Relaxed structures from a DFT study of C on Si's site near the interface of SiO2 on the polar faces of 4H-SiC

They can include metastable forms and reference structures, such as a clean host or a free molecule. Learned potentials proposed many of the starting structures, and made any amorphous part.

A periodic cell (C92H8O63Si119, charge +2), relaxed in r2SCAN:
282
Lattice="11.0972 0 0 -0.4268 11.089 0 -0.8096 0.6209 25.9901" pbc="T T T"
C 4.053 4.625 0.506
C 4.923 1.623 0.644
C 3.167 7.615 0.628
C 7.956 1.029 0.73
C 0.964 5.289 0.717
C 6.154 6.852 0.698
C 8.273 9.016 0.696
C 10.847 0.101 0.756
C 1.879 2.372 0.754
C 10.006 3.039 0.779
C 7.024 3.878 0.774
C 9.18 6.054 0.803
C 0.181 8.278 0.8
C 5.299 9.803 0.782
C 2.312 10.547 0.756
Si 3.619 2.889 1.223
Si 2.748 5.847 1.164
Si 6.584 2.162 1.332
Si 5.729 5.121 1.284
Si 7.846 7.314 1.339
Si 4.874 8.074 1.329
Si 1.894 8.807 1.339
Si 7.027 10.307 1.259
Si 1.454 0.65 1.367
Si 0.596 3.567 1.372
Si 8.73 4.305 1.375
Si -0.23 6.579 1.426
Si 9.978 9.491 1.363
Si 4.026 11.031 1.352
Si 9.628 1.354 1.481
C 2.739 5.835 3.134
C 6.586 2.134 3.229
C 3.612 2.887 3.16
C 5.721 5.1 3.196
C 7.875 7.304 3.229
C 4.879 8.058 3.225
C 1.9 8.789 3.24
C 7.031 10.291 3.194
C 4.029 11.02 3.24
C 1.464 0.658 3.255
C 9.6 1.375 3.325
C 0.612 3.6 3.26
C 8.729 4.345 3.259
C -0.229 6.56 3.284
C 9.999 9.511 3.252
Si 6.164 0.41 3.849
Si 3.181 1.167 3.847
Si 5.3 3.374 3.83
Si 2.335 4.115 3.813
Si 7.429 5.586 3.841
Si 4.438 6.329 3.821
Si 6.595 8.549 3.842
Si 0.207 1.886 3.909
Si 8.288 2.618 3.861
Si 10.44 4.836 3.878
Si 1.48 7.059 3.86
Si 9.577 7.797 3.871
Si 3.604 9.291 3.863
Si 0.618 10.018 3.871
Si 8.721 10.738 3.884
C 5.309 3.366 5.74
C 2.336 4.115 5.733
C 7.437 5.585 5.75
C 4.439 6.328 5.734
C 6.166 0.388 5.75
C 3.184 1.16 5.757
C 0.198 1.891 5.791
C 8.284 2.594 5.758
C 10.432 4.844 5.773
C 1.455 7.056 5.784
C 9.585 7.812 5.757
C 6.611 8.527 5.771
C 3.609 9.279 5.766
C 0.625 10.024 5.773
C 8.723 10.742 5.772
Si 8.722 4.352 6.327
Si 1.484 0.664 6.396
Si 9.583 1.381 6.371
Si 6.571 2.113 6.364
Si 3.607 2.881 6.38
Si 0.637 3.623 6.372
Si 5.717 5.098 6.353
Si 2.742 5.832 6.386
Si -0.276 6.576 6.393
Si 7.914 7.294 6.386
Si 4.891 8.043 6.378
Si 1.903 8.785 6.388
Si 10.018 9.534 6.384
Si 7.019 10.257 6.389
Si 4.03 11.006 6.386
C 9.567 1.363 8.246
C 6.559 2.075 8.249
C 8.65 4.076 8.153
C 5.715 5.107 8.239
C 1.483 0.675 8.29
C 3.609 2.885 8.284
C 0.634 3.635 8.254
C 2.705 5.847 8.288
C -0.444 6.573 8.335
C 8.056 7.209 8.324
C 4.928 8.033 8.275
C 1.905 8.777 8.281
C 10.019 9.549 8.275
C 7.018 10.245 8.283
C 4.031 10.998 8.286
Si 6.931 3.824 8.837
Si 7.871 0.898 8.922
Si 4.857 1.633 8.948
Si 1.913 2.407 8.931
Si 10.069 3.074 8.858
Si 4.004 4.61 8.927
Si 6.216 6.797 8.925
Si 3.199 7.552 8.93
Si 0.196 8.342 8.928
Si 8.332 9.073 8.928
Si 5.309 9.765 8.931
Si 2.328 10.518 8.925
Si -0.644 11.273 8.918
Si 0.991 5.349 8.95
C 9.269 6.533 8.971
C 9.185 6.207 10.439
C 10.055 3.104 10.7
C 6.976 3.858 10.67
C 7.878 0.93 10.821
C 1.907 2.419 10.833
C 4.033 4.616 10.827
C 1.053 5.346 10.835
C 6.162 6.833 10.798
C 3.193 7.573 10.83
C 0.199 8.319 10.794
C 8.302 9.066 10.798
C 5.309 9.788 10.83
C 2.328 10.533 10.808
C -0.665 11.288 10.799
C 4.876 1.656 10.868
Si 8.732 4.384 11.009
Si 1.476 0.686 11.425
Si 5.76 5.098 11.402
Si -0.238 6.579 11.38
Si 7.865 7.323 11.371
Si 1.908 8.813 11.438
Si 10.017 9.563 11.42
Si 9.583 1.434 11.461
Si 6.6 2.169 11.453
Si 3.599 2.909 11.518
Si 0.608 3.626 11.475
Si 2.769 5.851 11.475
Si 4.896 8.07 11.482
Si 7.011 10.294 11.455
Si 4.021 11.006 11.495
C 8.756 4.427 12.742
C 1.478 0.694 13.274
C 5.816 5.094 13.268
C -0.294 6.559 13.267
C 7.913 7.29 13.254
C 1.88 8.812 13.304
C 10.018 9.584 13.273
C 7.022 10.298 13.33
C 9.584 1.48 13.419
C 6.626 2.201 13.369
C 0.563 3.642 13.41
C 2.783 5.872 13.372
C 4.921 8.067 13.412
C 4.022 10.995 13.408
C 3.585 2.935 13.472
Si 8.36 2.924 13.822
Si 10.198 4.821 13.824
Si 7.635 5.466 13.773
Si 9.597 7.84 13.847
Si 4.556 6.313 13.942
Si 1.418 7.088 13.9
Si 0.621 10.065 13.906
Si 8.725 10.801 13.945
Si 6.171 0.449 13.977
Si 3.165 1.161 13.982
Si 0.227 1.891 14.008
Si 5.351 3.429 13.977
Si 6.663 8.545 13.964
Si 2.246 4.209 14.064
Si 3.559 9.231 14.055
C 8.716 4.428 15.085
H 1.209 7.142 15.342
O 9.54 7.957 15.472
O 0.667 10.231 15.545
O 6.058 0.461 15.583
O 2.955 1.04 15.606
O 5.53 3.641 15.599
O 4.807 6.173 15.559
O 7.002 8.562 15.585
O 8.733 10.532 15.568
O 0.43 1.677 15.659
O 1.977 4.489 15.669
O 3.322 8.948 15.659
Si 8.493 9.018 16.144
Si 1.53 0.562 16.247
H 8.688 4.436 16.172
Si 5.191 4.923 16.54
H 10.413 1.789 17.141
Si 2.391 5.139 17.114
O 2.435 6.756 17.078
Si 3.074 8.252 17.13
Si 6.226 0.755 17.158
O 7.454 1.79 17.311
O 3.874 4.571 17.401
O 6.279 5.294 17.663
O 8.763 8.963 17.704
O 1.649 0.429 17.841
O 4.887 1.454 17.756
O 4.539 8.18 17.788
O 6.087 10.398 17.844
O 10.009 1.521 17.976
O 2.081 9.116 18.067
O 1.498 4.587 18.339
Si 8.601 2.162 18.394
O 8.728 3.785 18.497
Si 5.582 9.069 18.635
O 8.959 6.488 18.689
Si 8.395 7.989 18.944
O 6.782 8.065 19.035
Si 1.474 10.333 18.955
Si 4.56 2.22 19.156
O 2.998 2.61 19.278
Si 5.893 5.046 19.266
O 5.497 3.489 19.406
Si 8.714 5.083 19.475
Si 1.884 3.703 19.663
H 4.839 5.939 19.736
O 0.058 10.026 19.653
O 8.137 1.469 19.783
O 4.86 9.568 19.974
O 7.243 5.236 20.137
O 0.533 2.991 20.204
O 2.506 10.671 20.175
O 4.969 1.171 20.306
O 9.045 8.594 20.278
O 9.814 4.871 20.631
Si 4.059 10.769 20.674
Si 10.083 9.704 20.82
O 2.434 4.657 20.884
Si 8.659 1.177 21.28
Si -0.516 3.604 21.293
O 9.242 10.996 21.311
O 9.515 2.485 21.732
O 1.053 6.712 21.754
O -0.238 9.04 22.081
O 7.348 0.936 22.224
Si 1.645 5.257 22.173
O 4.517 10.661 22.227
O 0.402 4.23 22.5
Si 0.189 7.648 22.751
Si 5.619 11.517 23.066
O 9.962 6.799 23.199
O 2.522 5.52 23.514
O 5.217 1.558 23.844
O 8.822 4.459 24.102
O 1.128 7.919 24.056
O 4.098 3.694 24.227
O 9.762 2.025 24.315
O 5.082 5.975 24.319
O 3.932 8.168 24.27
O 6.68 8.23 24.282
O 2.396 10.111 24.34
O 8.706 10.363 24.332
O 6.153 10.642 24.31
O -0.005 11.221 24.332
O 2.607 1.58 24.371
Si 9.589 5.873 24.456
Si 3.671 5.172 24.597
Si 4.065 2.196 24.741
Si 5.318 7.502 24.811
Si 2.437 8.552 24.757
Si 7.311 9.661 24.824
Si 1.495 11.308 24.895
Si 9.628 11.616 24.872
Si 8.791 3.114 25.033
O 7.44 2.129 25.326
O -0.099 5.658 25.287
O 8.559 6.765 25.356
H 0.988 3.004 25.649
H 6.243 4.491 25.668
H -0.642 8.85 25.694
H 4.457 10.432 25.678

A periodic cell (C92H8O63Si119, charge +2), relaxed in r2SCAN:
282
Lattice="11.0972 0 0 -0.4268 11.089 0 -0.8096 0.6209 25.9901" pbc="T T T"
C 4.049 4.612 0.505
C 4.922 1.61 0.648
C 3.164 7.6 0.631
C 7.953 1.015 0.734
C 0.963 5.277 0.719
C 6.149 6.838 0.699
C 8.268 9.003 0.695
C 10.842 0.088 0.757
C 1.878 2.355 0.752
C 10.005 3.025 0.779
C 7.021 3.862 0.774
C 9.175 6.042 0.806
C 0.176 8.265 0.801
C 5.297 9.79 0.784
C 2.31 10.532 0.758
Si 3.617 2.874 1.222
Si 2.744 5.83 1.16
Si 6.586 2.147 1.339
Si 5.725 5.104 1.28
Si 7.844 7.297 1.334
Si 4.87 8.059 1.328
Si 1.889 8.791 1.338
Si 7.026 10.293 1.261
Si 1.451 0.634 1.367
Si 0.597 3.552 1.365
Si 8.728 4.29 1.37
Si -0.234 6.561 1.419
Si 9.975 9.476 1.362
Si 4.025 11.016 1.355
Si 9.626 1.34 1.484
C 2.736 5.817 3.132
C 6.587 2.12 3.238
C 3.609 2.869 3.161
C 5.714 5.083 3.191
C 7.867 7.29 3.229
C 4.872 8.043 3.226
C 1.896 8.774 3.24
C 7.026 10.278 3.198
C 4.027 11.004 3.244
C 1.46 0.64 3.256
C 9.592 1.362 3.33
C 0.611 3.58 3.254
C 8.724 4.329 3.254
C -0.234 6.544 3.283
C 9.992 9.496 3.254
Si 3.177 1.149 3.846
Si 5.298 3.356 3.829
Si 2.331 4.097 3.809
Si 7.422 5.565 3.826
Si 4.433 6.312 3.817
Si 1.478 7.042 3.847
Si 6.588 8.536 3.832
Si 6.163 0.396 3.855
Si 0.203 1.867 3.906
Si 8.29 2.608 3.876
Si 10.438 4.813 3.862
Si 9.572 7.781 3.863
Si 3.598 9.275 3.865
Si 0.612 9.999 3.87
Si 8.718 10.724 3.888
C 5.302 3.348 5.741
C 2.332 4.096 5.732
C 7.422 5.563 5.732
C 4.43 6.312 5.734
C 6.168 0.379 5.761
C 3.178 1.14 5.759
C 0.195 1.87 5.79
C 8.29 2.614 5.783
C 10.432 4.816 5.756
C 1.458 7.039 5.776
C 9.573 7.785 5.762
C 6.593 8.518 5.765
C 3.598 9.264 5.773
C 0.614 10.001 5.775
C 8.718 10.73 5.78
Si 8.718 4.352 6.321
Si 5.702 5.079 6.346
Si -0.265 6.54 6.339
Si 7.877 7.271 6.329
Si 1.477 0.64 6.394
Si 9.576 1.373 6.374
Si 6.575 2.106 6.365
Si 3.602 2.861 6.375
Si 0.636 3.596 6.365
Si 2.737 5.811 6.385
Si 4.877 8.027 6.378
Si 1.89 8.766 6.395
Si 10.006 9.514 6.389
Si 7.016 10.24 6.396
Si 4.029 10.991 6.386
C 5.687 5.085 8.242
C 1.474 0.645 8.291
C 9.564 1.405 8.253
C 6.599 2.113 8.255
C 3.604 2.86 8.282
C 0.644 3.6 8.257
C 8.77 4.559 8.276
C 2.69 5.824 8.291
C -0.492 6.477 8.315
C 8.045 7.11 8.304
C 4.919 8.013 8.279
C 1.869 8.735 8.292
C 10.006 9.526 8.284
C 7.032 10.204 8.294
C 4.032 10.983 8.29
C 9.139 6.053 8.427
Si 10.052 3.126 8.832
Si 6.971 3.875 8.814
Si 7.878 0.877 8.903
Si 4.875 1.629 8.932
Si 1.91 2.371 8.922
Si 3.986 4.585 8.92
Si 0.97 5.312 8.933
Si 6.202 6.761 8.906
Si 3.183 7.531 8.929
Si 0.126 8.257 8.921
Si 8.341 8.968 8.921
Si 5.312 9.745 8.927
Si 2.314 10.486 8.92
Si -0.667 11.261 8.905
C 10.05 3.051 10.708
C 6.954 3.81 10.676
C 7.873 0.893 10.816
C 1.9 2.401 10.829
C 4.026 4.601 10.825
C 1.033 5.339 10.846
C 6.175 6.819 10.803
C 3.19 7.559 10.835
C 0.175 8.268 10.813
C 8.301 9.009 10.816
C 5.304 9.771 10.833
C 2.316 10.511 10.808
C -0.668 11.25 10.801
C 4.862 1.633 10.865
Si 8.691 4.219 10.995
C 9.129 5.971 11.241
Si 1.471 0.669 11.418
Si 9.584 1.382 11.422
Si 6.583 2.122 11.415
Si 5.753 5.089 11.386
Si 1.894 8.792 11.437
Si 10.011 9.527 11.421
Si 7.011 10.256 11.449
Si 3.592 2.897 11.508
Si 0.608 3.614 11.462
Si 2.761 5.844 11.474
Si -0.224 6.566 11.513
Si 7.853 7.311 11.494
Si 4.896 8.057 11.484
Si 4.01 10.985 11.485
C 8.908 5.029 12.55
C 1.475 0.703 13.272
C 6.622 2.206 13.349
C 5.822 5.1 13.25
C 1.891 8.836 13.309
C 10.019 9.59 13.288
C 7.013 10.316 13.339
C 9.586 1.482 13.407
C 0.563 3.649 13.397
C 2.796 5.884 13.377
C -0.205 6.622 13.424
C 7.861 7.379 13.392
C 4.918 8.083 13.429
C 4.019 11.006 13.406
C 3.588 2.942 13.474
Si 7.612 5.544 13.736
Si 10.257 4.882 13.79
Si 8.311 2.741 13.898
Si 4.564 6.324 13.938
Si 9.601 7.87 13.93
Si 0.625 10.075 13.909
Si 8.721 10.789 13.942
Si 6.158 0.44 13.972
Si 3.163 1.17 13.982
Si 0.241 1.905 14.006
Si 5.35 3.449 13.967
Si 1.485 7.136 13.979
Si 6.634 8.597 14.047
Si 2.249 4.229 14.063
Si 3.559 9.246 14.06
C 8.697 4.332 14.863
H 1.384 7.23 15.423
O 0.665 10.242 15.549
O 6.062 0.505 15.577
O 2.953 1.05 15.607
O 5.58 3.65 15.583
O 4.822 6.168 15.553
O 9.517 8.019 15.55
O 8.736 10.591 15.573
O 0.431 1.691 15.656
O 1.958 4.521 15.665
O 6.96 8.677 15.673
O 3.335 8.97 15.669
H 8.637 4.242 15.95
Si 8.472 9.096 16.199
Si 1.529 0.57 16.251
Si 5.202 4.919 16.534
Si 2.404 5.142 17.119
O 2.49 6.756 17.131
Si 3.092 8.27 17.143
Si 6.236 0.794 17.157
H 10.451 1.833 17.171
O 7.482 1.818 17.284
O 3.88 4.534 17.369
O 4.907 1.51 17.748
O 6.282 5.301 17.657
O 1.645 0.439 17.844
O 4.562 8.218 17.787
O 8.765 9.056 17.757
O 6.091 10.447 17.858
O 10.024 1.55 17.988
O 2.087 9.13 18.071
O 1.507 4.587 18.336
Si 8.613 2.196 18.391
O 8.737 3.824 18.456
Si 5.596 9.106 18.642
O 8.968 6.532 18.672
Si 8.406 8.031 18.962
O 6.792 8.098 19.04
Si 1.476 10.344 18.963
Si 4.569 2.248 19.162
O 3.005 2.623 19.286
Si 5.904 5.071 19.267
O 5.499 3.52 19.426
Si 8.731 5.117 19.449
Si 1.888 3.714 19.671
H 4.852 5.973 19.724
O 0.065 10.031 19.667
O 8.136 1.51 19.776
O 4.866 9.589 19.981
O 7.263 5.264 20.12
O 0.538 2.998 20.206
O 2.512 10.693 20.174
O 4.982 1.186 20.295
O 9.052 8.602 20.31
O 9.832 4.889 20.598
Si 4.064 10.791 20.679
Si 10.089 9.721 20.84
O 2.433 4.678 20.883
Si 8.657 1.202 21.276
Si -0.514 3.624 21.286
O 9.245 11.024 21.298
O 9.509 2.513 21.724
O 1.049 6.731 21.755
O -0.24 9.057 22.104
O 7.347 0.95 22.216
Si 1.644 5.277 22.175
O 4.515 10.685 22.23
O 0.4 4.249 22.493
Si 0.18 7.654 22.763
Si 5.625 11.529 23.072
O 9.957 6.795 23.2
O 2.523 5.532 23.512
O 5.228 1.57 23.852
O 8.824 4.446 24.101
O 1.117 7.912 24.068
O 4.069 3.683 24.221
O 9.761 2.011 24.309
O 5.08 5.961 24.32
O 3.926 8.151 24.27
O 6.67 8.224 24.279
O 2.395 10.096 24.34
O 8.707 10.349 24.33
O 6.159 10.639 24.302
O -0.005 11.211 24.334
O 2.613 1.56 24.369
Si 9.587 5.864 24.459
Si 3.665 5.165 24.6
Si 4.062 2.188 24.748
Si 5.314 7.489 24.813
Si 2.433 8.539 24.764
Si 7.309 9.65 24.824
Si 1.495 11.293 24.899
Si 9.627 11.604 24.875
Si 8.793 3.101 25.034
O 7.445 2.112 25.328
O -0.1 5.638 25.282
O 8.55 6.753 25.352
H 0.989 2.985 25.646
H 6.239 4.468 25.668
H -0.647 8.84 25.695
H 4.456 10.419 25.68

A periodic cell (C92H8O63Si119, charge +1, net moment 1 μB), relaxed in HSE06:
282
Lattice="11.0972 0 0 -0.4268 11.089 0 -0.8096 0.6209 25.9901" pbc="T T T"
C 4.052 4.622 0.523
C 3.164 7.611 0.649
C 7.958 1.032 0.748
C 4.927 1.618 0.663
C 0.964 5.287 0.739
C 6.149 6.849 0.721
C 8.268 9.017 0.715
C 10.847 0.1 0.78
C 1.881 2.368 0.778
C 10.008 3.038 0.808
C 7.025 3.876 0.797
C 9.179 6.054 0.819
C 0.179 8.275 0.823
C 5.301 9.801 0.8
C 2.312 10.544 0.78
Si 3.622 2.884 1.244
Si 2.744 5.84 1.187
Si 5.729 5.116 1.306
Si 7.029 10.309 1.285
Si 1.454 0.648 1.393
Si 6.589 2.159 1.359
Si 0.6 3.566 1.398
Si 8.731 4.306 1.401
Si -0.231 6.57 1.447
Si 7.848 7.308 1.357
Si 4.873 8.071 1.35
Si 1.891 8.802 1.362
Si 9.977 9.487 1.384
Si 4.028 11.027 1.374
Si 9.63 1.35 1.507
C 2.739 5.832 3.148
C 6.585 2.131 3.246
C 3.614 2.885 3.175
C 5.721 5.098 3.212
C 7.874 7.302 3.244
C 4.878 8.056 3.241
C 7.03 10.289 3.211
C 1.464 0.655 3.274
C 9.599 1.371 3.342
C 0.612 3.597 3.28
C 8.728 4.342 3.279
C -0.231 6.557 3.303
C 1.9 8.785 3.257
C 9.997 9.508 3.268
C 4.029 11.017 3.256
Si 5.304 3.371 3.847
Si 2.335 4.112 3.829
Si 4.438 6.326 3.836
Si 6.165 0.407 3.865
Si 3.182 1.165 3.861
Si 0.206 1.882 3.925
Si 8.29 2.611 3.883
Si 10.437 4.832 3.899
Si 7.431 5.582 3.86
Si 1.478 7.054 3.875
Si 9.577 7.793 3.884
Si 6.597 8.546 3.856
Si 3.604 9.288 3.877
Si 0.616 10.014 3.885
Si 8.722 10.735 3.9
C 5.309 3.365 5.749
C 2.335 4.113 5.742
C 4.437 6.327 5.743
C 6.165 0.387 5.758
C 3.184 1.159 5.765
C 0.196 1.888 5.801
C 8.284 2.599 5.761
C 10.427 4.841 5.787
C 7.439 5.583 5.762
C 1.452 7.054 5.794
C 9.584 7.809 5.766
C 6.611 8.524 5.781
C 3.608 9.278 5.775
C 0.624 10.022 5.782
C 8.721 10.739 5.781
Si 1.482 0.663 6.401
Si 9.575 1.378 6.377
Si 6.574 2.111 6.37
Si 3.608 2.881 6.386
Si 0.632 3.621 6.379
Si 8.714 4.334 6.35
Si 5.718 5.098 6.359
Si 2.74 5.83 6.393
Si -0.281 6.571 6.4
Si 7.914 7.29 6.391
Si 4.891 8.042 6.382
Si 1.901 8.783 6.392
Si 10.014 9.531 6.389
Si 7.017 10.254 6.394
Si 4.031 11.005 6.391
C 9.575 1.358 8.248
C 8.659 4.114 8.182
C 5.715 5.108 8.242
C 1.484 0.674 8.291
C 6.555 2.081 8.252
C 3.609 2.884 8.284
C 0.63 3.634 8.256
C 2.702 5.846 8.29
C -0.449 6.577 8.339
C 8.066 7.215 8.33
C 4.931 8.033 8.277
C 1.906 8.775 8.282
C 10.024 9.547 8.278
C 7.019 10.246 8.285
C 4.029 10.996 8.287
Si 10.052 3.063 8.841
Si 6.939 3.817 8.825
Si 7.873 0.902 8.912
Si 4.863 1.631 8.939
Si 1.909 2.408 8.925
Si 4.006 4.611 8.921
Si 0.983 5.347 8.945
Si 6.22 6.795 8.921
Si 3.201 7.551 8.925
Si 0.194 8.342 8.924
Si 8.334 9.077 8.924
Si 5.311 9.767 8.927
Si 2.328 10.519 8.919
Si -0.651 11.272 8.905
C 9.274 6.558 8.973
C 9.188 6.224 10.43
C 10.058 3.106 10.687
C 6.974 3.862 10.661
C 7.878 0.936 10.813
C 1.908 2.422 10.825
C 4.034 4.618 10.82
C 1.052 5.348 10.828
C 6.164 6.837 10.792
C 3.195 7.575 10.823
C 0.203 8.324 10.789
C 8.302 9.075 10.793
C 5.311 9.792 10.825
C 2.331 10.537 10.802
C -0.664 11.291 10.79
C 4.877 1.659 10.861
Si 8.737 4.392 10.969
Si 1.476 0.69 11.408
Si 9.586 1.44 11.442
Si 6.603 2.177 11.435
Si 5.765 5.099 11.385
Si -0.238 6.585 11.363
Si 7.872 7.331 11.353
Si 1.91 8.818 11.424
Si 10.02 9.57 11.403
Si 7.016 10.303 11.439
Si 3.601 2.911 11.503
Si 0.604 3.627 11.458
Si 2.769 5.853 11.459
Si 4.899 8.073 11.469
Si 4.024 11.01 11.483
C 8.758 4.435 12.707
C -0.292 6.562 13.249
C 7.915 7.295 13.236
C 1.478 0.699 13.259
C 5.82 5.101 13.253
C 1.883 8.816 13.29
C 10.02 9.588 13.258
C 7.022 10.305 13.318
C 9.584 1.485 13.403
C 6.628 2.208 13.352
C 0.563 3.646 13.395
C 2.785 5.876 13.355
C 4.923 8.072 13.399
C 4.024 11 13.4
C 3.586 2.94 13.458
Si 7.641 5.47 13.738
Si 8.364 2.934 13.783
Si 10.197 4.825 13.79
Si 9.6 7.843 13.822
Si 4.56 6.316 13.919
Si 1.419 7.091 13.877
Si 6.669 8.549 13.939
Si 0.623 10.069 13.883
Si 8.728 10.804 13.923
Si 6.176 0.459 13.96
Si 3.163 1.166 13.964
Si 0.226 1.894 13.987
Si 5.355 3.437 13.954
Si 2.246 4.214 14.042
Si 3.561 9.234 14.038
C 8.72 4.432 15.042
H 1.215 7.141 15.32
O 9.546 7.955 15.448
O 4.806 6.176 15.539
O 0.669 10.232 15.522
O 8.737 10.526 15.546
O 6.071 0.481 15.569
O 2.947 1.045 15.588
O 0.424 1.673 15.641
O 5.53 3.65 15.577
O 1.979 4.497 15.65
O 7.009 8.562 15.559
O 3.324 8.951 15.645
H 8.695 4.439 16.128
Si 8.497 9.013 16.111
Si 1.524 0.561 16.22
Si 5.189 4.929 16.513
Si 6.22 0.766 17.142
H 10.397 1.791 17.101
Si 2.394 5.149 17.088
O 2.435 6.763 17.058
Si 3.069 8.258 17.11
O 7.453 1.786 17.325
O 3.875 4.582 17.379
O 6.27 5.292 17.646
O 4.886 1.475 17.737
O 8.759 8.947 17.673
O 4.524 8.198 17.79
O 6.06 10.411 17.834
O 1.216 11.504 17.816
O 10.014 1.551 17.952
O 2.068 9.108 18.052
O 1.509 4.607 18.324
Si 8.606 2.168 18.39
O 8.716 3.791 18.496
Si 5.574 9.082 18.628
O 8.949 6.489 18.699
Si 8.39 7.994 18.924
Si 1.473 10.33 18.937
O 6.779 8.083 19.019
Si 4.549 2.231 19.137
Si 5.878 5.051 19.244
O 2.989 2.622 19.264
O 5.478 3.5 19.401
Si 8.697 5.082 19.477
Si 1.885 3.724 19.648
H 4.827 5.95 19.712
O 0.069 10.029 19.661
O 8.17 1.474 19.784
O 4.871 9.576 19.978
O 7.222 5.24 20.123
O 2.515 10.667 20.148
O 0.53 3.019 20.181
O 9.044 8.607 20.25
O 4.957 1.178 20.28
O 9.785 4.856 20.64
Si 4.061 10.779 20.662
Si 10.088 9.694 20.817
O 2.437 4.667 20.874
Si 8.674 1.172 21.283
Si -0.512 3.604 21.287
O 9.244 10.982 21.313
O 9.547 2.465 21.736
O 1.058 6.702 21.77
O -0.25 9.009 22.074
O 7.352 0.943 22.214
Si 1.656 5.25 22.176
O 4.52 10.689 22.213
O 0.415 4.221 22.484
Si 0.191 7.633 22.768
Si 5.626 11.528 23.066
O 9.973 6.783 23.229
O 2.533 5.495 23.516
O 5.224 1.561 23.853
O 8.83 4.452 24.135
O 1.135 7.919 24.06
O 9.755 2.02 24.342
O 4.105 3.689 24.251
O 5.074 5.979 24.339
O 3.927 8.168 24.296
O 6.67 8.234 24.312
O 6.162 10.642 24.295
O 2.621 1.57 24.392
O 2.385 10.106 24.364
O 8.708 10.364 24.364
O -0.004 11.233 24.359
Si 9.592 5.867 24.494
Si 3.672 5.165 24.619
Si 4.074 2.191 24.765
Si 5.311 7.502 24.841
Si 2.433 8.551 24.784
Si 7.307 9.665 24.847
Si 1.495 11.308 24.925
Si 9.628 11.616 24.906
Si 8.794 3.109 25.07
O -0.099 5.654 25.319
O 7.446 2.127 25.364
O 8.556 6.753 25.38
H 0.988 2.999 25.674
H 6.245 4.488 25.692
H -0.643 8.85 25.719
H 4.463 10.43 25.698
